Crystal record: CdIn2SnP4 (I-42m)

CdIn2SnP4 was modelled from CdIn2SnAs4 (I-42m; itself a constructed crystal) by replacing As by P.

How was it computed?
VASP relaxed the cell in r2SCAN, with PBE PAW potentials (P, Cd, In_d, Sn_d), a 450 eV cutoff, Gaussian smearing of 0.02 eV. That geometry also served for the hybrid HSE06 (VASP). A copy was also relaxed with PBEsol (VASP).

Computing times, on virtual CPUs of a shared Intel Xeon server
Method | k-points | One run
r2SCAN (VASP) | 6×6×6 | not given
r2SCAN (GPAW) | 6×6×6 | 3.1 min on 8 CPUs
PBEsol (VASP) | 6×6×6 | not given
r2SCAN+D3(BJ) (GPAW) | 6×6×6 | 13 min on 2 CPUs
TASK (GPAW) | 6×6×6 | 6.8 min on 2 CPUs
M05-2X (VASP) | 3×3×3 | not given
HSE06 (VASP) | 3×3×3 | not given
One run is the wall time to compute the 8-atom cell from scratch, at fixed geometry with those k-points, plus any analysis of its bands, orbitals and charges, which differs between methods.

The formation energy's elemental references include orthorhombic P.

Where are the atoms?
The crystal is tetragonal (I-42m). Its primitive cell in extended XYZ format, in Å:
8
Lattice="-2.9597 2.9597 5.8501 2.9597 -2.9597 5.8501 2.9597 2.9597 -5.8501" pbc="T T T"
P 1.455 -1.455 4.395
P 1.504 1.504 1.455
P -1.455 1.455 4.395
P 1.455 1.455 7.305
Cd 0 0 0
In 2.96 0 2.925
In 0 2.96 2.925
Sn 0 0 5.85

What is known of its stability?
At 0 K, PBEsol finds no imaginary vibration at the zone centre.

What does the calculation predict?
Property | Method and value
Band gap (eV) | r2SCAN gives 0.90, HSE06 gives 1.28, PBEsol gives 0.46
Formation energy (eV/atom) | r2SCAN gives −0.270, PBEsol gives −0.144
Volume per atom (Å³) | r2SCAN gives 25.62, PBEsol gives 25.25
Bulk modulus (GPa) | r2SCAN gives 67, PBEsol gives 66
Harmonic-mean electron mass (m_e) | r2SCAN gives 0.072, PBEsol gives 0.042

In r2SCAN the gap is direct; the valence edge is mainly P p; the conduction edge is mainly P s and In s. M05-2X typically makes a semiconductor's gap 2.1 eV too wide. The hybrid M05-2X in the program VASP disagrees on the band gap, giving 3.23 eV.